Relaxed structures from a DFT study of a free-standing 0.73 nm thick (111) film of Mo (Im-3m); 8 atomic layers, with 5.8 F atoms/nm² adsorbed in an ordered layer on the top face

They can include metastable forms, forms that only their symmetry keeps from distorting, and reference structures, such as a clean host or a free molecule. Many lattices were held, and may come from another functional.

A film (1 F and 8 Mo atoms), relaxed in PBEsol:
9
Lattice="4.4605 0 0 2.2303 3.8629 0 0 0 21.4" pbc="T T F"
Mo 2.41 1.371 7.653
Mo 0.18 0.067 8.39
Mo 4.64 2.646 9.137
Mo 2.411 1.34 10.098
Mo 0.181 0.066 11.04
Mo 4.641 2.634 11.906
Mo 2.411 1.349 12.79
Mo 2.411 3.841 13.513
F 2.41 2.196 14.774

A film (1 F and 8 Mo atoms), relaxed in PBEsol:
9
Lattice="4.4605 0 0 2.2303 3.8629 0 0 0 21.4" pbc="T T F"
Mo 2.054 1.469 7.67
Mo 4.299 0.189 8.407
Mo 4.296 2.763 9.152
Mo 2.083 1.485 10.114
Mo 4.302 0.191 11.057
Mo 4.307 2.769 11.923
Mo 2.075 1.481 12.806
Mo 4.378 0.235 13.529
F 1.34 1.056 14.789

A film (1 F and 8 Mo atoms), relaxed in r2SCAN:
9
Lattice="4.4605 0 0 2.2303 3.8629 0 0 0 21.4" pbc="T T F"
Mo 2.064 1.474 7.605
Mo 4.298 0.189 8.359
Mo 4.293 2.761 9.154
Mo 2.08 1.483 10.079
Mo 4.301 0.19 11.072
Mo 4.301 2.766 11.928
Mo 2.067 1.476 12.835
Mo 4.372 0.231 13.572
F 1.36 1.068 14.844

A film (1 F and 8 Mo atoms), relaxed in PBEsol:
9
Lattice="4.4605 0 0 2.2303 3.8629 0 0 0 21.4" pbc="T T F"
Mo 2.244 1.295 7.763
Mo 0.013 0.007 8.516
Mo 4.474 2.582 9.21
Mo 2.244 1.295 10.215
Mo 0.013 0.007 11.065
Mo 4.474 2.582 12.048
Mo 2.244 1.295 12.87
Mo 0.013 0.007 13.72
F 0.013 0.007 15.573

A film (1 F and 8 Mo atoms), relaxed in r2SCAN:
9
Lattice="4.4605 0 0 2.2303 3.8629 0 0 0 21.4" pbc="T T F"
Mo 2.244 1.295 7.712
Mo 0.013 0.007 8.476
Mo 4.474 2.582 9.188
Mo 2.244 1.295 10.189
Mo 0.013 0.007 11.064
Mo 4.474 2.582 12.06
Mo 2.244 1.295 12.899
Mo 0.013 0.007 13.764
F 0.013 0.007 15.627
